Relaxed surfaces of Y4ZrN5 (I4/m)

Miller indices refer to the conventional cell with roughly a = 7.7 Å, c = 4.9 Å. A slab's termination, or an adsorbate's site, needn't be the most stable one. Unless it was free, the lattice is the bulk crystal's, which may come from another functional.

A (001) slab with N3Y4Zr beyond the crystal's formula (N48Y40Zr10), relaxed in r2SCAN:
98
Lattice="7.6168 0 0 0 15.2337 0 0 0 24.9487" pbc="T T F"
Y 6.763 5.238 7.645
Y 2.361 6.749 7.644
Y 5.256 8.485 7.644
Y 0.854 9.996 7.645
Y 5.324 0.795 7.698
N 3.083 1.634 7.71
Y 0.805 2.276 7.697
N 5.981 3.096 7.7
N 1.644 4.522 7.702
N 4.507 5.971 7.694
N 3.11 9.263 7.694
N 5.973 10.711 7.702
N 1.635 12.138 7.7
Y 6.812 12.958 7.697
N 4.534 13.6 7.71
Y 2.293 14.438 7.698
N 0 0 7.815
Zr 3.784 3.772 7.898
Zr 3.833 11.462 7.898
Zr 0 0 10.032
N 5.415 0.736 10.014
N 0.733 2.197 10.015
N 3.803 3.803 10.029
N 6.878 5.415 9.994
N 2.192 6.882 9.996
N 5.425 8.351 9.996
N 0.739 9.819 9.994
N 3.814 11.431 10.029
N 6.884 13.037 10.015
N 2.202 14.498 10.014
Y 3.038 1.505 10.102
Y 6.106 3.04 10.098
Y 1.496 4.591 10.084
Y 4.591 6.115 10.081
Y 3.025 9.119 10.081
Y 6.121 10.643 10.084
Y 1.511 12.193 10.098
Y 4.579 13.729 10.102
Zr 0 7.617 10.186
N 0 0 12.474
Y 5.347 0.767 12.474
N 3.076 1.611 12.474
Y 0.763 2.276 12.474
N 6.002 3.069 12.474
Zr 3.805 3.816 12.474
N 1.612 4.536 12.474
Y 6.844 5.33 12.474
N 4.54 6 12.474
Y 2.295 6.848 12.474
N 0 7.617 12.474
Y 5.322 8.386 12.474
N 3.077 9.233 12.474
Y 0.773 9.904 12.474
N 6.005 10.697 12.474
Zr 3.812 11.418 12.474
N 1.615 12.165 12.474
Y 6.854 12.958 12.474
N 4.541 13.623 12.474
Y 2.269 14.466 12.474
Y 3.038 1.505 14.847
Zr 0 7.617 14.763
Y 4.579 13.729 14.847
Zr 0 0 14.917
N 5.415 0.736 14.934
N 0.733 2.197 14.934
Y 6.106 3.04 14.85
N 3.803 3.803 14.92
Y 1.496 4.591 14.864
Y 4.591 6.115 14.868
Y 3.025 9.119 14.868
Y 6.121 10.643 14.864
N 3.814 11.431 14.92
Y 1.511 12.193 14.85
N 6.884 13.037 14.934
N 2.202 14.498 14.934
N 6.878 5.415 14.955
N 2.192 6.882 14.953
N 5.425 8.351 14.953
N 0.739 9.819 14.955
N 0 0 17.134
Zr 3.784 3.772 17.051
Zr 3.833 11.462 17.051
N 3.083 1.634 17.239
N 5.981 3.096 17.248
N 1.644 4.522 17.247
N 5.973 10.711 17.247
N 1.635 12.138 17.248
N 4.534 13.6 17.239
Y 5.324 0.795 17.251
Y 0.805 2.276 17.252
Y 6.763 5.238 17.304
N 4.507 5.971 17.254
Y 2.361 6.749 17.304
Y 5.256 8.485 17.304
N 3.11 9.263 17.254
Y 0.854 9.996 17.304
Y 6.812 12.958 17.252
Y 2.293 14.438 17.251

A (001) slab with N3Y4Zr beyond the crystal's formula (N23Y20Zr5), relaxed in r2SCAN:
48
Lattice="7.6168 0 0 0 7.6168 0 0 0 24.9487" pbc="T T F"
N 5.444 0.703 7.701
Y 2.957 1.45 7.654
N 0.703 2.173 7.701
Y 6.167 2.957 7.654
Y 1.45 4.66 7.654
N 6.914 5.444 7.701
Y 4.66 6.167 7.654
N 2.173 6.914 7.701
Zr 0 0 7.909
N 0 0 10.033
N 3.075 1.614 10
N 6.003 3.075 10
N 1.614 4.542 10
N 4.542 6.003 10
Y 5.308 0.783 10.089
Y 0.783 2.309 10.089
Y 6.833 5.308 10.089
Y 2.309 6.833 10.089
Zr 3.808 3.808 10.185
Zr 0 0 12.474
N 5.424 0.735 12.474
Y 3.035 1.516 12.474
N 0.735 2.193 12.474
Y 6.101 3.035 12.474
N 3.808 3.808 12.474
Y 1.516 4.581 12.474
N 6.882 5.424 12.474
Y 4.581 6.101 12.474
N 2.193 6.882 12.474
Zr 3.808 3.808 14.764
N 0 0 14.916
Y 5.308 0.783 14.86
N 3.075 1.614 14.948
Y 0.783 2.309 14.86
N 6.003 3.075 14.948
N 1.614 4.542 14.948
Y 6.833 5.308 14.86
N 4.542 6.003 14.948
Y 2.309 6.833 14.86
Zr 0 0 17.039
N 5.444 0.703 17.248
N 0.703 2.173 17.248
N 6.914 5.444 17.248
N 2.173 6.914 17.248
Y 2.957 1.45 17.294
Y 6.167 2.957 17.294
Y 1.45 4.66 17.294
Y 4.66 6.167 17.294

A (001) slab with N2Y8 beyond the crystal's formula (N42Y40Zr8), relaxed in r2SCAN:
90
Lattice="10.7718 0 0 0 10.7718 0 0 0 24.9487" pbc="T T F"
Y 2.04 1.101 7.65
Y 9.77 2.256 7.692
N 1.029 3.296 7.715
Y 6.487 3.346 7.65
Y 3.129 4.384 7.692
N 8.682 4.357 7.715
N 2.09 6.415 7.715
Y 7.642 6.388 7.692
Y 4.285 7.426 7.65
N 9.743 7.476 7.715
Y 1.002 8.515 7.692
Y 8.732 9.671 7.65
N 0 0 7.804
N 5.386 5.386 7.804
Zr 0 5.386 7.932
Zr 0 0 10.042
N 2.11 1.032 9.958
N 9.741 2.067 10.02
N 6.417 3.276 9.958
N 3.318 4.355 10.02
N 0 5.386 10.044
Zr 5.386 5.386 10.042
N 7.453 6.417 10.02
N 4.354 7.496 9.958
N 1.031 8.704 10.02
N 8.662 9.74 9.958
Y 7.499 1.061 10.098
Y 4.325 2.113 10.098
Y 1.1 3.226 10.112
Y 8.612 4.286 10.112
Y 2.16 6.486 10.112
Y 9.672 7.546 10.112
Y 6.447 8.659 10.098
Y 3.273 9.711 10.098
N 5.386 0 10.303
N 0 0 12.474
Zr 5.386 0 12.474
Y 2.13 1.068 12.474
N 7.487 1.052 12.474
N 4.334 2.101 12.474
Y 9.703 2.136 12.474
N 1.051 3.302 12.474
Y 6.454 3.256 12.474
Y 3.25 4.317 12.474
N 8.688 4.335 12.474
Zr 0 5.386 12.474
N 5.386 5.386 12.474
N 2.084 6.437 12.474
Y 7.522 6.455 12.474
Y 4.317 7.516 12.474
N 9.721 7.47 12.474
Y 1.069 8.636 12.474
N 6.438 8.671 12.474
N 3.285 9.72 12.474
Y 8.642 9.703 12.474
N 5.386 0 14.646
Y 1.1 3.226 14.837
Y 8.612 4.286 14.837
Y 2.16 6.486 14.837
Y 9.672 7.546 14.837
Zr 0 0 14.906
Y 7.499 1.061 14.85
Y 4.325 2.113 14.85
N 9.741 2.067 14.928
N 3.318 4.355 14.928
N 0 5.386 14.904
Zr 5.386 5.386 14.906
N 7.453 6.417 14.928
N 1.031 8.704 14.928
Y 6.447 8.659 14.85
Y 3.273 9.711 14.85
N 2.11 1.032 14.99
N 6.417 3.276 14.99
N 4.354 7.496 14.99
N 8.662 9.74 14.99
Zr 0 5.386 17.017
N 0 0 17.145
N 5.386 5.386 17.145
N 1.029 3.296 17.233
N 8.682 4.357 17.233
N 2.09 6.415 17.233
N 9.743 7.476 17.233
Y 2.04 1.101 17.298
Y 9.77 2.256 17.256
Y 6.487 3.346 17.298
Y 3.129 4.384 17.256
Y 7.642 6.388 17.256
Y 4.285 7.426 17.298
Y 1.002 8.515 17.256
Y 8.732 9.671 17.298

A (001) slab with N4Y8Zr2 beyond the crystal's formula (N44Y40Zr10), relaxed in r2SCAN:
94
Lattice="10.7718 0 0 0 10.7718 0 0 0 24.9487" pbc="T T F"
Y 2.028 1.121 7.671
Y 9.769 2.26 7.685
N 1.017 3.31 7.699
Y 6.506 3.395 7.666
Y 3.117 4.414 7.672
N 8.673 4.364 7.706
N 2.063 6.422 7.706
Y 7.59 6.472 7.728
Y 4.332 7.449 7.715
N 9.732 7.487 7.712
Y 0.988 8.516 7.684
N 6.396 8.745 7.705
Y 8.7 9.636 7.71
N 0.016 0.016 7.802
N 5.385 5.402 7.799
Zr 10.742 5.398 7.921
Zr 5.491 10.598 7.888
N 2.073 1.039 9.985
N 9.729 2.078 10.004
N 6.42 3.313 9.985
N 3.31 4.347 10.001
N 10.766 5.39 10.035
N 7.464 6.428 10.033
N 4.341 7.459 10.02
N 1.041 8.698 10.008
N 8.711 9.741 10.014
N 5.4 10.751 10.003
Zr -0.001 0.003 10.051
Y 7.551 1.09 10.14
Y 4.314 2.146 10.103
Y 1.092 3.234 10.107
Y 8.607 4.309 10.111
Zr 5.377 5.381 10.074
Y 2.155 6.479 10.111
Y 9.684 7.545 10.128
Y 6.474 8.597 10.132
Y 3.22 9.693 10.141
N 4.341 2.087 12.438
N 0 0 12.474
Zr 5.386 0 12.474
N 7.481 1.048 12.474
Y 2.14 1.069 12.465
Y 9.709 2.146 12.471
Y 6.453 3.247 12.469
N 1.042 3.306 12.465
Y 3.242 4.316 12.462
N 8.693 4.342 12.475
Zr 0 5.386 12.474
N 5.386 5.386 12.474
N 2.079 6.43 12.474
Y 7.53 6.456 12.487
Y 4.319 7.525 12.479
N 9.73 7.466 12.484
Y 1.063 8.626 12.478
N 6.43 8.685 12.51
N 3.291 9.724 12.474
Y 8.632 9.703 12.484
Y 7.552 1.079 14.808
Y 4.298 2.174 14.817
Y 1.088 3.227 14.821
Y 8.617 4.293 14.837
Y 2.165 6.462 14.838
Y 9.68 7.537 14.841
Y 6.458 8.626 14.846
Y 3.22 9.681 14.808
N 5.371 0.021 14.946
N 2.061 1.031 14.935
N 9.731 2.074 14.941
N 6.431 3.313 14.928
N 3.308 4.344 14.916
N 0.006 5.382 14.913
Zr 5.395 5.39 14.874
N 7.462 6.424 14.947
N 1.043 8.694 14.945
Zr 0.001 10.769 14.897
N 4.352 7.459 14.963
N 8.699 9.733 14.963
Zr 0.03 5.373 17.028
Zr 5.281 0.174 17.061
N 5.387 5.369 17.149
N 10.755 10.756 17.147
Y 2.072 1.136 17.239
N 4.375 2.027 17.244
N 1.04 3.285 17.236
Y 6.44 3.323 17.234
Y 3.182 4.3 17.221
N 8.709 4.35 17.243
N 2.099 6.408 17.243
N 9.755 7.462 17.25
Y 9.783 2.255 17.265
Y 7.655 6.358 17.276
Y 4.266 7.376 17.283
Y 1.003 8.512 17.264
Y 8.744 9.651 17.278

A (001) slab with H added as an adsorbate (HN15Y12Zr3), relaxed in RPBE with the first 20 atoms held:
31
Lattice="7.6825 0 0 0 7.6825 0 0 0 20.1658" pbc="T T F"
N 5.495 0.726 6.433
Y 3.018 1.53 6.442
N 0.726 2.187 6.433
Y 6.152 3.018 6.442
Y 1.53 4.665 6.442
N 6.956 5.495 6.433
Y 4.665 6.152 6.442
N 2.187 6.956 6.433
Zr 0 0 6.636
N 3.841 3.841 6.555
N 0 0 8.833
Y 5.348 0.776 8.833
N 3.088 1.618 8.833
Y 0.776 2.335 8.833
N 6.065 3.088 8.833
Zr 3.841 3.841 8.833
N 1.618 4.595 8.833
Y 6.906 5.348 8.833
N 4.595 6.065 8.833
Y 2.335 6.906 8.833
N 3.793 3.929 10.99
Zr 7.678 7.681 11.033
N 5.595 0.642 11.108
N 0.718 2.181 11.246
Y 1.531 4.672 11.227
N 6.963 5.496 11.214
Y 4.666 6.136 11.214
N 2.218 6.963 11.213
Y 3.036 1.566 11.376
Y 6.076 2.949 11.396
H 4.524 2.255 12.976

A (001) slab with H added as an adsorbate (HN15Y12Zr3), relaxed in RPBE with the first 20 atoms held:
31
Lattice="7.6825 0 0 0 7.6825 0 0 0 20.1658" pbc="T T F"
N 5.495 0.726 6.433
Y 3.018 1.53 6.442
N 0.726 2.187 6.433
Y 6.152 3.018 6.442
Y 1.53 4.665 6.442
N 6.956 5.495 6.433
Y 4.665 6.152 6.442
N 2.187 6.956 6.433
Zr 0 0 6.636
N 3.841 3.841 6.555
N 0 0 8.833
Y 5.348 0.776 8.833
N 3.088 1.618 8.833
Y 0.776 2.335 8.833
N 6.065 3.088 8.833
Zr 3.841 3.841 8.833
N 1.618 4.595 8.833
Y 6.906 5.348 8.833
N 4.595 6.065 8.833
Y 2.335 6.906 8.833
N 3.841 3.841 11.096
N 5.467 0.734 11.193
Y 3.019 1.531 11.241
N 0.734 2.216 11.193
Y 6.151 3.019 11.241
Y 1.531 4.663 11.241
N 6.948 5.467 11.193
Y 4.663 6.151 11.241
N 2.216 6.948 11.193
Zr 0 0 11.311
H 0 0 13.263

A (001) slab with H added as an adsorbate (HN15Y12Zr3), relaxed in RPBE with the first 20 atoms held:
31
Lattice="7.6825 0 0 0 7.6825 0 0 0 20.1658" pbc="T T F"
N 5.495 0.726 6.433
Y 3.018 1.53 6.442
N 0.726 2.187 6.433
Y 6.152 3.018 6.442
Y 1.53 4.665 6.442
N 6.956 5.495 6.433
Y 4.665 6.152 6.442
N 2.187 6.956 6.433
Zr 0 0 6.636
N 3.841 3.841 6.555
N 0 0 8.833
Y 5.348 0.776 8.833
N 3.088 1.618 8.833
Y 0.776 2.335 8.833
N 6.065 3.088 8.833
Zr 3.841 3.841 8.833
N 1.618 4.595 8.833
Y 6.906 5.348 8.833
N 4.595 6.065 8.833
Y 2.335 6.906 8.833
Zr 7.646 7.592 11.019
N 3.853 3.837 11.127
N 5.471 0.738 11.246
Y 3.108 1.506 11.196
Y 6.089 3.069 11.185
Y 1.565 4.711 11.205
N 6.96 5.518 11.243
Y 4.645 6.163 11.212
N 2.194 6.952 11.243
N 0.757 2.244 11.362
H 0.712 2.273 12.401

A (001) slab with OH added as an adsorbate (HN15OY12Zr3), relaxed in RPBE with the first 20 atoms held:
32
Lattice="7.6825 0 0 0 7.6825 0 0 0 20.1658" pbc="T T F"
N 5.495 0.726 6.433
Y 3.018 1.53 6.442
N 0.726 2.187 6.433
Y 6.152 3.018 6.442
Y 1.53 4.665 6.442
N 6.956 5.495 6.433
Y 4.665 6.152 6.442
N 2.187 6.956 6.433
Zr 0 0 6.636
N 3.841 3.841 6.555
N 0 0 8.833
Y 5.348 0.776 8.833
N 3.088 1.618 8.833
Y 0.776 2.335 8.833
N 6.065 3.088 8.833
Zr 3.841 3.841 8.833
N 1.618 4.595 8.833
Y 6.906 5.348 8.833
N 4.595 6.065 8.833
Y 2.335 6.906 8.833
Zr 7.679 0 11.031
N 3.794 3.928 10.981
N 5.602 0.623 11.115
N 0.715 2.176 11.249
Y 1.531 4.672 11.227
N 6.967 5.487 11.213
Y 4.666 6.13 11.206
N 2.223 6.964 11.219
Y 3.035 1.572 11.402
Y 6.067 2.96 11.412
O 4.505 2.326 13.129
H 4.861 1.592 13.658

A (001) slab with OH added as an adsorbate (HN15OY12Zr3), relaxed in RPBE with the first 20 atoms held:
32
Lattice="7.6825 0 0 0 7.6825 0 0 0 20.1658" pbc="T T F"
N 5.495 0.726 6.433
Y 3.018 1.53 6.442
N 0.726 2.187 6.433
Y 6.152 3.018 6.442
Y 1.53 4.665 6.442
N 6.956 5.495 6.433
Y 4.665 6.152 6.442
N 2.187 6.956 6.433
Zr 0 0 6.636
N 3.841 3.841 6.555
N 0 0 8.833
Y 5.348 0.776 8.833
N 3.088 1.618 8.833
Y 0.776 2.335 8.833
N 6.065 3.088 8.833
Zr 3.841 3.841 8.833
N 1.618 4.595 8.833
Y 6.906 5.348 8.833
N 4.595 6.065 8.833
Y 2.335 6.906 8.833
N 3.782 3.851 11.037
Zr 7.676 7.67 11.033
N 5.513 0.675 11.196
Y 3.012 1.538 11.24
N 0.752 2.167 11.196
Y 1.545 4.67 11.232
N 6.993 5.569 11.161
N 2.208 6.952 11.206
Y 4.684 6.13 11.253
Y 6.151 2.987 11.529
O 5.918 3.329 13.587
H 5.993 3.359 14.546
